Relaxed crystal structures

In3AsP2 (Cc), relaxed in HSE06:
{"group": "Cc", "cell": {"a": 7.307, "b": 12.662, "c": 7.305, "beta": 109.41}, "sites": [["In", "4a", 0, 0.083, 0], ["In", "4a", 0.0099, 0.2459, 0.5007], ["In", "4a", 0.0121, 0.4123, 0.0086], ["As", "4a", 0.3822, 0.0842, 0.1276], ["P", "4a", 0.382, 0.2517, 0.6285], ["P", "4a", 0.3826, 0.417, 0.1283]]}

CuIn3P2Te2 (P-4m2), relaxed in HSE06:
{"group": "P-4m2", "cell": {"a": 4.284, "c": 12.202}, "sites": [["Cu", "1a", 0, 0, 0], ["In", "1d", 0, 0, 0.5], ["In", "2f", 0.5, 0.5, 0.265], ["P", "2g", 0, 0.5, 0.3823], ["Te", "2g", 0, 0.5, 0.8813]]}

In2SbP (I-42d), relaxed in HSE06:
{"group": "I-42d", "cell": {"a": 6.229, "c": 12.355}, "sites": [["In", "8d", 0.2828, 0.25, 0.125], ["Sb", "4a", 0, 0, 0], ["P", "4b", 0, 0, 0.5]]}

In2SbP (P-4m2), relaxed in HSE06:
{"group": "P-4m2", "cell": {"a": 4.393, "c": 6.239}, "sites": [["P", "1a", 0, 0, 0], ["Sb", "1c", 0.5, 0.5, 0.5], ["In", "2g", 0, 0.5, 0.2254]]}
